Relaxed structures: Mg2PdSn2

Films of Mg2PdSn2 were cut with (001) or (101) faces. Each has the bulk's composition, and bare surfaces. Indices refer to the conventional cell of the ordered crystal (I41/amd). The in-plane lattice was held at the bulk's, and all atoms relaxed.

The (101) surface of Mg2PdSn2 (I41/amd), 9.1 Å film, relaxed in r2SCAN:
20
Lattice="10.3506 -0.0068 0 -1.0535 4.5565 0 0 0 21.581" pbc="T T F"
Sn 3.987 0.922 6.903
Mg 6.772 1.566 7.075
Pd 4.901 3.533 7.109
Mg 1.978 2.857 7.614
Sn 9.535 2.205 8.179
Sn 7.163 4.056 8.642
Mg 4.382 3.413 9.542
Sn 2.968 0.686 9.811
Pd 0.95 2.62 10.271
Mg 0.18 0.042 10.606
Mg 8.145 1.883 10.975
Pd 6.322 3.862 11.31
Sn 5.357 1.239 11.77
Mg 2.89 3.068 12.039
Sn 0.11 2.425 12.939
Sn 8.088 4.27 13.402
Mg 5.294 3.624 13.967
Mg 1.553 0.359 14.506
Pd 2.371 2.948 14.472
Sn 4.339 1.003 14.678

The (101) surface of Mg2PdSn2 (I41/amd), 9.1 Å film, relaxed in PBEsol:
20
Lattice="10.331 0 0 -1.0486 4.535 0 0 0 21.581" pbc="T T F"
Sn 4.006 0.926 6.925
Mg 6.785 1.569 7.064
Pd 4.899 3.521 7.113
Mg 1.985 2.848 7.623
Sn 9.526 2.203 8.203
Sn 7.149 4.042 8.655
Mg 4.376 3.4 9.547
Sn 2.961 0.685 9.813
Pd 0.958 2.61 10.268
Mg 0.186 0.043 10.61
Mg 8.125 1.879 10.971
Pd 6.305 3.846 11.313
Sn 5.35 1.237 11.768
Mg 2.887 3.056 12.034
Sn 0.114 2.415 12.926
Sn 8.068 4.254 13.378
Mg 5.277 3.609 13.958
Mg 1.526 0.353 14.517
Pd 2.364 2.935 14.468
Sn 4.306 0.996 14.656
